Relaxed structures from a DFT study of Mo substituting for Rh at the Σ5 (310)[001] symmetric tilt grain boundary in CsCl-type RhAl

They can include metastable forms and reference structures, such as a clean host or a free molecule. Learned potentials proposed many of the starting structures, and made any amorphous part.

A periodic cell (Al78MoRh77), relaxed in r2SCAN with the first 24 atoms held:
156
Lattice="8.9356 0 0 0 9.419 0 0 0 25.4271" pbc="T T T"
Rh 0 4.357 0
Rh 2.979 4.357 0
Rh 5.957 4.357 0
Al 1.489 8.92 0
Al 4.468 8.92 0
Al 7.446 8.92 0
Rh 0 1.324 1.293
Rh 2.979 1.324 1.293
Rh 5.957 1.324 1.293
Al 1.489 6.071 1.302
Al 4.468 6.071 1.302
Al 7.446 6.071 1.302
Al 1.489 3.238 1.938
Al 4.468 3.238 1.938
Al 7.446 3.238 1.938
Al 1.489 3.238 23.49
Al 4.468 3.238 23.49
Al 7.446 3.238 23.49
Rh 0 1.324 24.134
Rh 2.979 1.324 24.134
Rh 5.957 1.324 24.134
Al 1.489 6.071 24.125
Al 4.468 6.071 24.125
Al 7.446 6.071 24.125
Rh 0 7.962 2.075
Rh 2.978 7.962 2.075
Rh 5.957 7.962 2.075
Al 1.489 0.447 3.055
Al 4.468 0.447 3.055
Al 7.446 0.447 3.055
Rh 0 5.103 3.055
Rh 2.978 5.103 3.056
Rh 5.957 5.103 3.057
Rh 0 2.352 4.022
Rh 2.978 2.351 4.019
Rh 5.956 2.351 4.019
Al 1.488 7.059 3.966
Al 4.468 7.059 3.965
Al 7.446 7.059 3.966
Al 1.489 4.202 4.948
Al 4.467 4.202 4.948
Al 7.446 4.202 4.948
Rh -0.001 8.936 4.95
Rh 2.978 8.936 4.952
Rh 5.957 8.936 4.952
Al 1.489 1.417 5.875
Al 4.467 1.416 5.875
Al 7.445 1.417 5.875
Rh -0.001 6.112 5.851
Rh 2.979 6.112 5.854
Rh 5.955 6.112 5.854
Rh 2.979 3.298 6.848
Rh 5.955 3.298 6.848
Al 1.489 8.002 6.831
Al 4.467 8.003 6.83
Al 7.445 8.002 6.832
Rh -0.001 3.303 6.851
Rh 2.978 0.478 7.76
Rh 5.956 0.478 7.76
Rh 8.935 0.482 7.754
Al 1.49 5.209 7.756
Al 4.467 5.209 7.759
Al 7.444 5.209 7.756
Al 1.487 2.354 8.75
Al 7.446 2.354 8.75
Rh 2.982 7.068 8.684
Rh 5.951 7.067 8.684
Rh 8.934 7.074 8.669
Al 4.466 2.342 8.752
Rh 2.984 4.294 9.635
Rh 5.949 4.294 9.636
Rh 8.935 4.302 9.632
Al 1.481 8.975 9.667
Al 4.466 8.976 9.67
Al 7.45 8.975 9.667
Rh 8.934 1.445 10.642
Rh 2.97 1.459 10.655
Rh 5.961 1.459 10.656
Al 1.532 6.163 10.688
Al 7.401 6.163 10.689
Al 4.466 6.167 10.779
Al 1.466 3.381 11.426
Al 4.466 3.366 11.418
Al 7.467 3.381 11.426
Rh 8.934 8.026 11.408
Rh 2.975 8.088 11.427
Rh 5.956 8.087 11.427
Al 1.445 0.474 12.715
Al 4.468 0.501 12.715
Al 7.491 0.474 12.715
Rh 3.014 5.098 12.716
Rh 5.922 5.097 12.715
Mo 0 5.307 12.714
Al 1.468 3.382 14.003
Al 4.47 3.366 14.011
Al 7.47 3.382 14.004
Rh 0.001 8.024 14.019
Rh 2.979 8.086 13.999
Rh 5.96 8.086 13.999
Al 1.534 6.164 14.742
Al 4.469 6.168 14.651
Al 7.404 6.164 14.742
Rh 0.002 1.445 14.787
Rh 2.974 1.458 14.773
Rh 5.965 1.458 14.773
Rh 0.001 4.302 15.796
Rh 2.987 4.294 15.793
Rh 5.952 4.294 15.793
Al 1.485 8.973 15.76
Al 4.469 8.974 15.756
Al 7.454 8.974 15.76
Al 4.469 2.342 16.677
Al 1.489 2.354 16.678
Al 7.449 2.354 16.678
Rh 2.985 7.068 16.745
Rh 5.954 7.068 16.745
Rh 0.002 7.074 16.76
Rh 0.001 0.482 17.673
Rh 2.979 0.478 17.668
Rh 5.958 0.478 17.668
Al 1.492 5.209 17.672
Al 4.469 5.209 17.669
Al 7.446 5.21 17.672
Rh 0.001 3.303 18.576
Rh 2.981 3.298 18.579
Rh 5.957 3.298 18.579
Al 1.491 8.001 18.596
Al 4.469 8.003 18.598
Al 7.446 8.001 18.596
Al 1.49 1.418 19.553
Al 4.468 1.417 19.553
Al 7.447 1.418 19.553
Rh 0 6.112 19.578
Rh 2.98 6.112 19.574
Rh 5.956 6.112 19.574
Al 1.49 4.202 20.48
Al 4.468 4.201 20.48
Al 7.447 4.202 20.48
Rh 0.001 8.935 20.477
Rh 2.979 8.935 20.476
Rh 5.957 8.935 20.476
Rh 0 2.352 21.406
Rh 2.979 2.351 21.408
Rh 5.957 2.351 21.408
Al 1.489 7.058 21.462
Al 4.468 7.059 21.462
Al 7.447 7.059 21.461
Al 1.489 0.448 22.372
Al 4.468 0.448 22.372
Al 7.446 0.448 22.372
Rh 0 5.103 22.373
Rh 2.979 5.104 22.372
Rh 5.957 5.104 22.372
Rh 2.978 7.962 23.352
Rh 5.957 7.962 23.351
Rh 8.935 7.962 23.352

A periodic cell (Al78MoRh77), relaxed in r2SCAN with the first 24 atoms held:
156
Lattice="8.9356 0 0 0 9.419 0 0 0 25.4271" pbc="T T T"
Rh 0 4.357 0
Rh 2.979 4.357 0
Rh 5.957 4.357 0
Al 1.489 8.92 0
Al 4.468 8.92 0
Al 7.446 8.92 0
Rh 0 1.324 1.293
Rh 2.979 1.324 1.293
Rh 5.957 1.324 1.293
Al 1.489 6.071 1.302
Al 4.468 6.071 1.302
Al 7.446 6.071 1.302
Al 1.489 3.238 1.938
Al 4.468 3.238 1.938
Al 7.446 3.238 1.938
Al 1.489 3.238 23.49
Al 4.468 3.238 23.49
Al 7.446 3.238 23.49
Rh 0 1.324 24.134
Rh 2.979 1.324 24.134
Rh 5.957 1.324 24.134
Al 1.489 6.071 24.125
Al 4.468 6.071 24.125
Al 7.446 6.071 24.125
Rh 0 7.962 2.076
Rh 2.978 7.961 2.076
Rh 5.957 7.961 2.076
Al 1.489 0.445 3.054
Al 4.468 0.445 3.054
Al 7.446 0.445 3.054
Rh -0.001 5.103 3.054
Rh 2.978 5.103 3.056
Rh 5.957 5.103 3.057
Rh -0.001 2.35 4.017
Rh 2.978 2.351 4.018
Rh 5.956 2.351 4.018
Al 1.489 7.057 3.966
Al 4.467 7.056 3.966
Al 7.446 7.057 3.966
Al 1.488 4.201 4.944
Al 4.467 4.203 4.945
Al 7.446 4.201 4.944
Rh 2.978 8.932 4.949
Rh 5.957 8.932 4.949
Rh -0.001 8.932 4.954
Al 1.489 1.416 5.866
Al 4.467 1.416 5.865
Al 7.445 1.416 5.866
Rh -0.001 6.109 5.855
Rh 2.976 6.109 5.856
Rh 5.958 6.109 5.856
Rh 2.978 3.3 6.847
Rh 5.956 3.3 6.847
Rh 8.935 3.3 6.845
Al 1.486 7.99 6.837
Al 4.467 7.992 6.83
Al 7.449 7.99 6.836
Rh 2.979 0.477 7.744
Rh 5.955 0.477 7.744
Rh 8.935 0.482 7.745
Al 1.487 5.205 7.761
Al 4.467 5.206 7.759
Al 7.447 5.205 7.76
Al 1.488 2.351 8.737
Al 4.466 2.352 8.731
Al 7.445 2.35 8.738
Rh 2.981 7.056 8.684
Rh 5.952 7.056 8.684
Rh 8.934 7.053 8.71
Rh 2.981 4.302 9.65
Rh 5.952 4.301 9.65
Rh 8.935 4.281 9.646
Al 1.483 8.975 9.62
Al 4.467 8.961 9.641
Al 7.45 8.976 9.619
Rh 2.987 1.45 10.62
Rh 5.946 1.45 10.62
Rh 8.935 1.419 10.629
Al 1.5 6.127 10.749
Al 7.433 6.126 10.747
Al 4.467 6.192 10.797
Al 1.496 3.324 11.408
Al 4.466 3.342 11.412
Al 7.437 3.323 11.408
Rh 2.943 8.105 11.383
Rh 5.99 8.105 11.383
Mo 8.934 8.048 11.681
Al 4.468 0.446 12.698
Al 1.546 0.584 12.73
Al 7.392 0.584 12.729
Rh 8.935 4.971 12.704
Rh 2.979 5.056 12.724
Rh 5.955 5.056 12.724
Al 1.497 3.332 14.022
Al 4.47 3.349 14.02
Al 7.442 3.332 14.022
Rh 0.003 8.122 14.035
Rh 2.967 8.083 14.002
Rh 5.974 8.083 14.002
Al 1.475 6.164 14.645
Al 7.464 6.164 14.645
Al 4.469 6.18 14.65
Rh 0.002 1.434 14.824
Rh 2.988 1.454 14.802
Rh 5.953 1.454 14.803
Rh 0.001 4.301 15.776
Rh 2.979 4.313 15.776
Rh 5.959 4.313 15.776
Al 1.526 8.979 15.811
Al 4.47 8.958 15.767
Al 7.414 8.978 15.811
Al 1.494 2.357 16.694
Al 4.469 2.364 16.694
Al 7.444 2.357 16.694
Rh 2.98 7.061 16.738
Rh 5.959 7.061 16.738
Rh 0.002 7.066 16.754
Rh 0.001 0.479 17.68
Rh 2.988 0.483 17.683
Rh 5.951 0.483 17.683
Al 1.487 5.21 17.667
Al 4.469 5.21 17.667
Al 7.451 5.211 17.667
Rh 0.001 3.303 18.58
Rh 2.979 3.305 18.579
Rh 5.959 3.305 18.579
Al 1.491 7.995 18.598
Al 4.469 7.994 18.593
Al 7.447 7.995 18.598
Al 1.489 1.417 19.559
Al 4.469 1.421 19.565
Al 7.448 1.417 19.559
Rh 0.001 6.107 19.584
Rh 2.979 6.111 19.571
Rh 5.958 6.111 19.571
Al 1.489 4.204 20.484
Al 4.468 4.205 20.483
Al 7.447 4.204 20.484
Rh 0.001 8.934 20.476
Rh 2.98 8.934 20.477
Rh 5.957 8.934 20.477
Rh 0 2.352 21.41
Rh 2.978 2.353 21.409
Rh 5.958 2.353 21.409
Al 1.49 7.058 21.463
Al 4.468 7.058 21.461
Al 7.446 7.058 21.463
Al 1.49 0.446 22.373
Al 4.468 0.447 22.373
Al 7.446 0.447 22.373
Rh 0 5.102 22.377
Rh 2.979 5.104 22.372
Rh 5.957 5.104 22.372
Rh -0.001 7.962 23.352
Rh 2.978 7.962 23.352
Rh 5.956 7.962 23.352

A periodic cell (Al78MoRh77), relaxed in r2SCAN with the first 24 atoms held:
156
Lattice="8.9356 0 0 0 9.419 0 0 0 25.4271" pbc="T T T"
Rh 0 4.357 0
Rh 2.979 4.357 0
Rh 5.957 4.357 0
Al 1.489 8.92 0
Al 4.468 8.92 0
Al 7.446 8.92 0
Rh 0 1.324 1.293
Rh 2.979 1.324 1.293
Rh 5.957 1.324 1.293
Al 1.489 6.071 1.302
Al 4.468 6.071 1.302
Al 7.446 6.071 1.302
Al 1.489 3.238 1.938
Al 4.468 3.238 1.938
Al 7.446 3.238 1.938
Al 1.489 3.238 23.49
Al 4.468 3.238 23.49
Al 7.446 3.238 23.49
Rh 0 1.324 24.134
Rh 2.979 1.324 24.134
Rh 5.957 1.324 24.134
Al 1.489 6.071 24.125
Al 4.468 6.071 24.125
Al 7.446 6.071 24.125
Rh 0 7.968 2.083
Rh 2.977 7.965 2.075
Rh 5.958 7.966 2.076
Al 1.489 0.455 3.061
Al 4.467 0.454 3.061
Al 7.446 0.455 3.061
Rh -0.001 5.109 3.058
Rh 2.978 5.109 3.059
Rh 5.956 5.109 3.06
Rh 0 2.36 4.022
Rh 2.977 2.361 4.023
Rh 5.957 2.361 4.023
Al 1.489 7.069 3.97
Al 4.467 7.068 3.969
Al 7.446 7.069 3.97
Al 1.488 4.214 4.955
Al 4.467 4.212 4.959
Al 7.447 4.214 4.955
Rh 2.977 8.947 4.954
Rh 5.957 8.947 4.955
Rh -0.001 8.952 4.968
Al 1.486 1.433 5.888
Al 4.467 1.432 5.881
Al 7.448 1.433 5.888
Rh -0.001 6.129 5.855
Rh 2.975 6.128 5.856
Rh 5.959 6.128 5.856
Al 1.486 8.02 6.847
Al 4.467 8.019 6.839
Al 7.448 8.02 6.847
Rh 2.971 3.315 6.861
Rh 5.962 3.315 6.861
Rh 8.935 3.32 6.854
Al 4.467 5.235 7.745
Rh 2.976 0.496 7.755
Rh 5.957 0.496 7.755
Rh 8.934 0.506 7.787
Al 1.481 5.229 7.764
Al 7.452 5.23 7.764
Al 4.467 2.362 8.744
Rh 2.977 7.085 8.687
Rh 5.956 7.085 8.688
Rh 8.934 7.088 8.691
Al 1.466 2.367 8.794
Al 7.467 2.367 8.794
Rh 2.994 4.34 9.631
Rh 5.939 4.34 9.631
Rh 8.934 4.362 9.659
Al 1.483 8.989 9.681
Al 4.466 8.991 9.653
Al 7.449 8.988 9.681
Rh 3.017 1.457 10.632
Rh 5.913 1.456 10.633
Al 1.497 6.184 10.761
Al 4.467 6.18 10.768
Al 7.436 6.183 10.761
Mo 8.934 1.458 10.853
Al 1.552 3.413 11.391
Al 4.466 3.36 11.399
Al 7.38 3.411 11.391
Rh 2.988 8.084 11.42
Rh 5.944 8.084 11.421
Rh 8.934 8.038 11.458
Al 4.468 0.507 12.706
Rh 0 5.072 12.731
Rh 2.984 5.078 12.726
Rh 5.951 5.078 12.727
Al 1.581 0.452 12.761
Al 7.354 0.452 12.761
Al 1.504 3.305 13.976
Al 4.47 3.317 14.002
Al 7.436 3.304 13.976
Rh 0.002 8.044 14
Rh 2.996 8.052 14.01
Rh 5.944 8.052 14.012
Rh 0.002 1.415 14.718
Al 1.491 6.145 14.658
Al 4.469 6.138 14.68
Al 7.447 6.144 14.658
Rh 2.993 1.422 14.813
Rh 5.947 1.422 14.815
Rh 0.002 4.271 15.748
Rh 2.977 4.276 15.767
Rh 5.962 4.276 15.767
Al 1.496 8.937 15.757
Al 4.47 8.937 15.783
Al 7.443 8.937 15.758
Al 1.484 2.331 16.664
Al 4.469 2.338 16.695
Al 7.455 2.331 16.665
Rh 0.002 7.038 16.735
Rh 2.979 7.035 16.738
Rh 5.96 7.035 16.738
Rh 0.001 0.464 17.638
Rh 2.977 0.458 17.672
Rh 5.961 0.457 17.672
Al 1.487 5.185 17.654
Al 4.469 5.185 17.659
Al 7.451 5.185 17.655
Rh 0.001 3.282 18.563
Rh 2.977 3.284 18.569
Rh 5.962 3.284 18.569
Al 1.49 7.979 18.585
Al 4.469 7.978 18.591
Al 7.447 7.979 18.585
Al 1.489 1.402 19.547
Al 7.448 1.402 19.547
Al 4.468 1.403 19.552
Rh 0 6.096 19.567
Rh 2.978 6.095 19.566
Rh 5.959 6.095 19.566
Al 1.489 4.191 20.476
Al 4.468 4.191 20.474
Al 7.447 4.191 20.476
Rh 0.001 8.925 20.461
Rh 2.978 8.922 20.472
Rh 5.959 8.922 20.472
Rh 0 2.341 21.401
Rh 2.978 2.343 21.403
Rh 5.958 2.343 21.403
Al 1.49 7.049 21.456
Al 4.468 7.048 21.456
Al 7.446 7.049 21.456
Al 1.489 0.443 22.369
Al 4.468 0.443 22.37
Al 7.447 0.442 22.369
Rh 0 5.098 22.369
Rh 2.979 5.098 22.369
Rh 5.957 5.098 22.369
Rh 0 7.959 23.346
Rh 2.978 7.959 23.348
Rh 5.957 7.96 23.348

A periodic cell (Al78MoRh77), relaxed in r2SCAN with the first 24 atoms held:
156
Lattice="8.9356 0 0 0 9.419 0 0 0 25.4271" pbc="T T T"
Rh 0 4.357 0
Rh 2.979 4.357 0
Rh 5.957 4.357 0
Al 1.489 8.92 0
Al 4.468 8.92 0
Al 7.446 8.92 0
Rh 0 1.324 1.293
Rh 2.979 1.324 1.293
Rh 5.957 1.324 1.293
Al 1.489 6.071 1.302
Al 4.468 6.071 1.302
Al 7.446 6.071 1.302
Al 1.489 3.238 1.938
Al 4.468 3.238 1.938
Al 7.446 3.238 1.938
Al 1.489 3.238 23.49
Al 4.468 3.238 23.49
Al 7.446 3.238 23.49
Rh 0 1.324 24.134
Rh 2.979 1.324 24.134
Rh 5.957 1.324 24.134
Al 1.489 6.071 24.125
Al 4.468 6.071 24.125
Al 7.446 6.071 24.125
Rh 0 7.963 2.074
Rh 2.979 7.964 2.077
Rh 5.956 7.964 2.077
Al 1.489 0.45 3.058
Al 7.446 0.45 3.058
Al 4.468 0.45 3.06
Rh -0.001 5.108 3.051
Rh 2.979 5.107 3.056
Rh 5.956 5.107 3.056
Rh -0.001 2.354 4.001
Rh 2.98 2.357 4.016
Rh 5.954 2.357 4.016
Al 1.488 7.065 3.971
Al 4.467 7.064 3.972
Al 7.446 7.065 3.971
Al 1.485 4.207 4.949
Al 7.449 4.207 4.949
Al 4.467 4.209 4.955
Rh 2.977 8.943 4.956
Rh 5.956 8.942 4.956
Rh 8.935 8.945 4.951
Rh 8.935 6.127 5.845
Al 1.485 1.431 5.874
Al 4.467 1.423 5.88
Al 7.449 1.431 5.874
Rh 2.977 6.12 5.857
Rh 5.957 6.119 5.857
Rh 2.983 3.306 6.843
Rh 5.95 3.305 6.844
Rh 8.934 3.302 6.807
Al 1.482 8.012 6.845
Al 4.466 8.008 6.845
Al 7.45 8.012 6.844
Rh 2.973 0.494 7.763
Rh 5.959 0.494 7.763
Rh 8.934 0.506 7.751
Al 1.491 5.213 7.759
Al 4.466 5.21 7.771
Al 7.442 5.214 7.759
Rh 2.98 7.072 8.689
Rh 5.951 7.072 8.689
Rh 8.933 7.118 8.677
Al 1.476 2.374 8.759
Al 4.466 2.366 8.751
Al 7.456 2.373 8.759
Rh 3.011 4.306 9.652
Rh 5.921 4.306 9.651
Mo 8.934 4.343 9.661
Al 1.479 8.969 9.66
Al 4.466 8.969 9.652
Al 7.451 8.968 9.66
Rh 2.984 1.439 10.652
Rh 5.946 1.439 10.653
Rh 8.933 1.393 10.679
Al 1.514 6.158 10.791
Al 4.466 6.158 10.769
Al 7.418 6.158 10.789
Al 1.493 3.344 11.416
Al 7.439 3.344 11.415
Al 4.466 3.355 11.412
Rh 2.98 8.083 11.425
Rh 5.95 8.082 11.425
Rh 8.933 8.058 11.439
Al 1.486 0.486 12.71
Al 4.468 0.498 12.716
Al 7.45 0.486 12.71
Rh 0 5.063 12.787
Rh 2.988 5.069 12.758
Rh 5.947 5.069 12.758
Al 1.492 3.341 14.02
Al 4.469 3.335 14.022
Al 7.446 3.341 14.02
Rh 0.002 8.075 14.009
Rh 2.981 8.079 14.002
Rh 5.96 8.079 14.002
Al 1.494 6.166 14.671
Al 4.469 6.168 14.67
Al 7.444 6.166 14.671
Rh 0.002 1.444 14.786
Rh 2.983 1.439 14.799
Rh 5.957 1.439 14.799
Rh 0.001 4.3 15.784
Rh 2.981 4.296 15.784
Rh 5.957 4.296 15.784
Al 1.492 8.959 15.769
Al 4.47 8.955 15.77
Al 7.448 8.959 15.77
Al 1.489 2.346 16.684
Al 4.469 2.344 16.688
Al 7.449 2.346 16.684
Rh 0.002 7.06 16.744
Rh 2.98 7.055 16.741
Rh 5.96 7.055 16.741
Rh 0.001 0.473 17.669
Rh 2.98 0.471 17.674
Rh 5.958 0.471 17.674
Al 1.49 5.204 17.668
Al 4.469 5.204 17.669
Al 7.448 5.204 17.668
Rh 0.001 3.297 18.573
Rh 2.98 3.296 18.576
Rh 5.958 3.296 18.576
Al 1.49 7.993 18.593
Al 4.469 7.992 18.593
Al 7.447 7.993 18.593
Al 1.49 1.412 19.554
Al 4.468 1.412 19.555
Al 7.447 1.412 19.554
Rh 0 6.107 19.573
Rh 2.979 6.107 19.573
Rh 5.957 6.107 19.573
Al 1.49 4.199 20.48
Al 4.468 4.199 20.48
Al 7.447 4.199 20.48
Rh 0.001 8.931 20.475
Rh 2.979 8.93 20.476
Rh 5.958 8.931 20.476
Rh 0 2.35 21.405
Rh 2.979 2.349 21.407
Rh 5.957 2.349 21.407
Al 1.489 7.056 21.461
Al 4.468 7.056 21.461
Al 7.447 7.056 21.461
Al 1.489 0.447 22.372
Al 4.468 0.446 22.372
Al 7.446 0.447 22.371
Rh 0 5.102 22.371
Rh 2.979 5.102 22.372
Rh 5.957 5.102 22.372
Rh -0.001 7.962 23.351
Rh 2.978 7.961 23.351
Rh 5.957 7.961 23.351

A slab (Al78MoRh77), relaxed in r2SCAN with the first 24 atoms held:
156
Lattice="8.9356 0 0 0 9.419 0 0 0 38.47" pbc="T T F"
Al 1.491 3.22 15.878
Al 4.47 3.22 15.878
Al 7.448 3.22 15.878
Rh 0.002 1.298 16.538
Rh 2.98 1.298 16.538
Rh 5.959 1.298 16.538
Al 1.491 6.065 16.52
Al 4.47 6.065 16.52
Al 7.448 6.065 16.52
Rh 0.002 4.334 17.822
Rh 2.98 4.334 17.822
Rh 5.959 4.334 17.822
Al 1.491 8.882 17.813
Al 4.47 8.882 17.813
Al 7.448 8.882 17.813
Rh 0.002 1.294 19.109
Rh 2.98 1.294 19.109
Rh 5.959 1.294 19.109
Al 1.491 6.041 19.126
Al 4.47 6.041 19.126
Al 7.448 6.041 19.126
Al 1.491 3.213 19.758
Al 4.47 3.213 19.758
Al 7.448 3.213 19.758
Al 1.481 3.218 6.515
Al 4.469 3.239 6.511
Al 7.458 3.216 6.514
Rh 0.002 1.406 7.325
Rh 2.985 1.415 7.333
Rh 5.953 1.415 7.333
Al 1.519 8.93 8.09
Al 4.469 8.904 8.117
Al 7.419 8.931 8.09
Rh 0.002 4.343 8.205
Rh 2.974 4.271 8.202
Rh 5.965 4.27 8.202
Mo 0.001 6.856 8.804
Al 1.498 2.379 9.117
Al 4.469 2.39 9.118
Al 7.44 2.379 9.117
Rh 2.961 7.13 9.148
Rh 5.978 7.131 9.148
Al 4.469 5.256 9.977
Rh 0.001 0.47 10.07
Rh 2.982 0.49 10.085
Rh 5.956 0.489 10.085
Al 1.554 5.187 10.073
Al 7.385 5.187 10.073
Al 1.464 7.976 10.919
Al 7.475 7.976 10.919
Rh 0.002 3.299 10.995
Rh 2.991 3.299 11.019
Rh 5.948 3.299 11.019
Al 4.469 7.992 10.952
Al 1.487 1.404 11.937
Al 7.451 1.404 11.937
Rh 0.002 6.109 11.946
Al 4.469 1.397 11.95
Rh 2.993 6.102 11.991
Rh 5.946 6.102 11.991
Al 1.493 4.201 12.875
Al 4.469 4.202 12.884
Al 7.446 4.201 12.875
Rh 0.002 8.919 12.86
Rh 2.975 8.918 12.859
Rh 5.964 8.918 12.859
Rh 0.001 2.344 13.813
Rh 2.979 2.34 13.821
Rh 5.959 2.34 13.821
Al 1.489 7.048 13.834
Al 7.45 7.049 13.834
Al 4.47 7.055 13.849
Al 1.49 0.436 14.752
Al 4.469 0.433 14.751
Al 7.449 0.436 14.752
Rh 0.002 5.099 14.764
Rh 2.979 5.091 14.784
Rh 5.96 5.09 14.784
Rh 0.002 7.951 15.737
Rh 2.978 7.951 15.739
Rh 5.961 7.951 15.739
Rh 0.001 7.935 19.903
Rh 2.98 7.935 19.903
Rh 5.957 7.935 19.903
Al 1.491 0.422 20.874
Al 4.469 0.422 20.874
Al 7.448 0.422 20.874
Rh 0.001 5.08 20.887
Rh 2.979 5.08 20.887
Rh 5.958 5.08 20.887
Rh 0.001 2.324 21.838
Rh 2.979 2.324 21.838
Rh 5.958 2.324 21.838
Al 1.491 7.029 21.795
Al 4.469 7.029 21.795
Al 7.447 7.029 21.795
Al 1.491 4.176 22.772
Al 4.469 4.176 22.772
Al 7.447 4.176 22.772
Rh 0.001 8.91 22.781
Rh 2.98 8.91 22.781
Rh 5.958 8.911 22.781
Al 1.49 1.392 23.69
Al 4.469 1.392 23.69
Al 7.447 1.392 23.691
Rh 0.001 6.086 23.698
Rh 2.98 6.087 23.699
Rh 5.958 6.087 23.699
Al 1.49 7.979 24.649
Al 4.469 7.979 24.65
Al 7.447 7.979 24.649
Rh 0.001 3.263 24.662
Rh 2.98 3.263 24.662
Rh 5.958 3.263 24.662
Rh 0.001 0.461 25.596
Rh 2.979 0.461 25.596
Rh 5.958 0.461 25.596
Al 1.49 5.154 25.598
Al 4.469 5.154 25.599
Al 7.447 5.154 25.598
Rh 0.001 7.051 26.519
Rh 2.979 7.051 26.519
Rh 5.958 7.051 26.519
Al 1.49 2.332 26.576
Al 4.469 2.332 26.576
Al 7.447 2.332 26.576
Rh 0.001 4.206 27.452
Rh 2.979 4.206 27.452
Rh 5.958 4.206 27.452
Al 1.49 8.971 27.481
Al 4.469 8.971 27.481
Al 7.447 8.972 27.481
Al 1.49 6.106 28.411
Al 4.468 6.106 28.411
Al 7.447 6.106 28.411
Rh 0.001 1.451 28.513
Rh 2.98 1.451 28.513
Rh 5.958 1.451 28.513
Rh 0.001 8.021 29.275
Rh 2.979 8.021 29.275
Rh 5.958 8.021 29.275
Al 1.49 3.331 29.484
Al 4.468 3.331 29.484
Al 7.447 3.331 29.484
Rh 0 5.224 30.193
Rh 2.979 5.224 30.193
Rh 5.957 5.224 30.193
Al 1.49 0.414 30.344
Al 4.469 0.414 30.344
Al 7.447 0.414 30.344
Al 1.49 6.964 31.217
Al 4.468 6.964 31.217
Al 7.447 6.964 31.217
Rh 0.001 8.769 31.982
Rh 2.979 8.769 31.982
Rh 5.958 8.769 31.982
